Relaxed structures: Fm-3m KF(100) on Ima2 Sr2In2O5(100)

5 cells of KF(100) on 2 of Sr2In2O5(100), with [01-3] along [01-1]; the film is strained by +2.7% and −1.4% in the plane and +0.0% along its normal. The learned potential PET-MAD placed the film on the substrate, for up to three pairs of terminations. DFT then relaxed up to 6 Å on each side of the interface, with the rest of the substrate held and the rest of the film rigid, and the same atoms of each slab alone.

The interface (35 F, 24 In, 35 K, 60 O and 24 Sr atoms), relaxed in r2SCAN+rVV10:
178
Lattice="5.8194 6.0588 0 -5.8194 6.0588 0 0 0 56" pbc="T T F"
O -2.918 3.75 6.918
O 2.901 3.75 6.918
In -2.977 5.621 7.252
In 2.843 5.621 7.252
O -3.175 6.617 8.936
O 2.644 6.617 8.936
O -0.333 2.569 9.128
O -0.333 8.628 9.128
Sr -2.775 2.961 9.311
Sr -2.775 9.02 9.311
Sr 0.003 0.275 9.608
Sr 0.003 6.334 9.608
O -4.378 4.578 10.938
O 1.442 4.578 10.938
O -1.481 4.659 10.95
O 4.338 4.659 10.95
In -0.044 3.071 11.139
In -0.044 9.13 11.139
In -2.956 6.096 11.283
In 2.863 6.096 11.283
O 1.397 1.531 11.488
O 1.397 7.59 11.488
O -1.492 7.551 11.569
O 4.327 7.551 11.569
Sr -2.884 3.174 12.904
Sr 2.935 3.174 12.904
Sr 0.026 5.915 12.904
Sr 0.026 11.973 12.904
O -0.298 3.508 13.398
O -3.207 5.58 13.398
O 2.612 5.58 13.398
O -0.298 9.567 13.398
O -0.631 0.711 15.169
In 0.189 2.652 15.169
In -2.721 6.436 15.169
In 3.099 6.436 15.169
O -0.631 6.77 15.169
O -3.541 8.377 15.169
O 2.279 8.377 15.169
In 0.189 8.711 15.169
O -0.298 3.508 16.941
O -3.207 5.58 16.941
O 2.612 5.58 16.941
O -0.298 9.567 16.941
Sr -2.884 3.174 17.435
Sr 2.935 3.174 17.435
Sr 0.026 5.915 17.435
Sr 0.026 11.973 17.435
O 1.429 1.55 18.866
O -1.481 7.538 18.866
O 4.338 7.538 18.866
O 1.429 7.609 18.866
In -0.049 3.029 19.133
In -2.959 6.059 19.133
In 2.86 6.059 19.133
In -0.049 9.088 19.133
O 1.428 4.509 19.4
O -1.481 4.579 19.4
O 4.338 4.579 19.4
O 1.429 10.568 19.4
Sr 0.026 0.144 20.831
Sr 0.026 6.203 20.831
Sr -2.884 8.944 20.831
Sr 2.935 8.944 20.831
O -0.298 2.551 21.324
O -3.207 6.537 21.324
O 2.612 6.537 21.324
O -0.298 8.61 21.324
In 0.189 3.407 23.096
O -3.541 3.741 23.096
O 2.279 3.741 23.096
O -0.631 5.347 23.096
In -2.721 5.682 23.096
In 3.099 5.682 23.096
In 0.189 9.465 23.096
O -0.631 11.406 23.096
O -0.298 2.551 24.867
O -3.207 6.537 24.867
O 2.612 6.537 24.867
O -0.298 8.61 24.867
Sr 0.102 0.174 25.314
Sr -2.787 2.908 25.36
Sr -0.01 6.191 25.379
Sr -3.013 8.948 25.47
O 4.377 4.708 26.624
O 1.48 10.471 26.656
O 1.415 4.562 26.906
In 2.89 6.078 26.916
O -1.441 4.54 27.01
In -3.001 5.988 27.036
In -0.136 9.111 26.961
O -1.542 7.489 27.248
O 1.352 1.474 27.252
O 1.36 7.476 27.298
In -0.014 3.026 27.387
O 4.206 7.615 27.704
Sr -0.002 6.001 28.721
Sr 2.364 9.205 28.775
Sr 0 11.861 28.83
O -0.197 9.44 29.039
O -3.372 5.723 29.21
Sr -2.511 8.483 29.276
O 0.428 3.59 29.552
O -1.118 6.955 30.671
In -0.624 2.435 30.883
O -0.329 0.503 31.043
O -2.431 3.408 30.966
In -2.353 5.434 30.971
K -0.675 8.237 32.934
F 2.679 3.257 33.038
K 3.972 5.62 32.985
F -0.614 2.57 33.104
F -2.235 5.64 33.115
K 0.55 4.785 33.191
K -4.488 6.928 33.26
F 1.684 6.936 33.353
K 2.595 9.241 33.42
F 0.417 10.543 33.443
K 2.763 3.345 35.743
K -0.752 2.154 35.849
F 0.401 4.565 35.812
K -1.949 5.774 35.837
F 3.917 5.792 35.796
F -0.775 8.136 35.803
F -4.268 6.997 35.863
K 1.578 6.97 35.902
K 0.377 10.579 35.925
F -3.056 3.349 35.96
F -0.757 2.131 38.492
K -3.085 3.342 38.492
F 2.734 3.342 38.492
K 0.406 4.554 38.492
F -1.921 5.766 38.492
K 3.898 5.766 38.492
K -4.249 6.978 38.492
F 1.57 6.978 38.492
K -0.757 8.189 38.492
F 0.406 10.613 38.492
K -0.757 2.131 41.13
F -3.085 3.342 41.13
K 2.734 3.342 41.13
F 0.406 4.554 41.13
K -1.921 5.766 41.13
F 3.898 5.766 41.13
F -4.249 6.978 41.13
K 1.57 6.978 41.13
F -0.757 8.189 41.13
K 0.406 10.613 41.13
F -0.757 2.131 43.769
K -3.085 3.342 43.769
F 2.734 3.342 43.769
K 0.406 4.554 43.769
F -1.921 5.766 43.769
K 3.898 5.766 43.769
K -4.249 6.978 43.769
F 1.57 6.978 43.769
K -0.757 8.189 43.769
F 0.406 10.613 43.769
K -0.766 2.138 46.409
F -3.088 3.347 46.42
K 2.725 3.349 46.409
F 0.404 4.558 46.42
K -1.93 5.773 46.409
F 3.895 5.77 46.42
F -4.252 6.982 46.42
K 1.562 6.985 46.409
F -0.76 8.194 46.42
K 0.398 10.62 46.409
F -0.756 2.128 49.026
K -3.084 3.342 49.049
F 2.735 3.34 49.026
K 0.407 4.553 49.049
F -1.92 5.764 49.026
K 3.899 5.765 49.049
K -4.248 6.977 49.049
F 1.571 6.975 49.026
K -0.757 8.189 49.049
F 0.407 10.611 49.026

The strained slab of Fm-3m KF(100) alone (35 F and 35 K atoms), relaxed in r2SCAN+rVV10:
70
Lattice="5.8194 6.0588 0 -5.8194 6.0588 0 0 0 30.24" pbc="T T F"
F -0.748 2.114 7.219
K -3.075 3.326 7.201
F 2.744 3.326 7.219
K 0.417 4.538 7.201
F -1.911 5.75 7.219
K 3.909 5.75 7.201
K -4.239 6.962 7.201
F 1.58 6.961 7.219
K -0.747 8.173 7.201
F 0.416 10.597 7.219
K -0.747 2.114 9.845
F -3.076 3.326 9.836
K 2.745 3.326 9.845
F 0.416 4.538 9.836
K -1.911 5.75 9.845
F 3.908 5.75 9.836
F -4.239 6.962 9.836
K 1.581 6.961 9.845
F -0.748 8.173 9.836
K 0.417 10.597 9.845
F -0.747 2.114 12.482
K -3.075 3.326 12.482
F 2.745 3.326 12.482
K 0.417 4.538 12.482
F -1.911 5.749 12.482
K 3.909 5.749 12.482
K -4.239 6.961 12.482
F 1.581 6.961 12.482
K -0.747 8.173 12.482
F 0.417 10.596 12.482
K -0.747 2.114 15.12
F -3.075 3.326 15.12
K 2.745 3.326 15.12
F 0.417 4.538 15.12
K -1.911 5.749 15.12
F 3.909 5.749 15.12
F -4.239 6.961 15.12
K 1.581 6.961 15.12
F -0.747 8.173 15.12
K 0.417 10.596 15.12
F -0.747 2.114 17.758
K -3.075 3.326 17.758
F 2.745 3.326 17.758
K 0.417 4.538 17.758
F -1.911 5.749 17.758
K 3.909 5.749 17.758
K -4.239 6.961 17.758
F 1.581 6.961 17.758
K -0.747 8.173 17.758
F 0.417 10.596 17.758
K -0.756 2.121 20.398
F -3.077 3.33 20.41
K 2.736 3.333 20.398
F 0.414 4.542 20.41
K -1.919 5.757 20.398
F 3.906 5.754 20.41
F -4.241 6.965 20.41
K 1.572 6.968 20.398
F -0.75 8.177 20.41
K 0.408 10.604 20.398
F -0.746 2.112 23.016
K -3.074 3.325 23.039
F 2.746 3.324 23.016
K 0.418 4.537 23.039
F -1.91 5.747 23.016
K 3.909 5.749 23.039
K -4.238 6.961 23.039
F 1.582 6.959 23.016
K -0.746 8.172 23.039
F 0.418 10.594 23.016
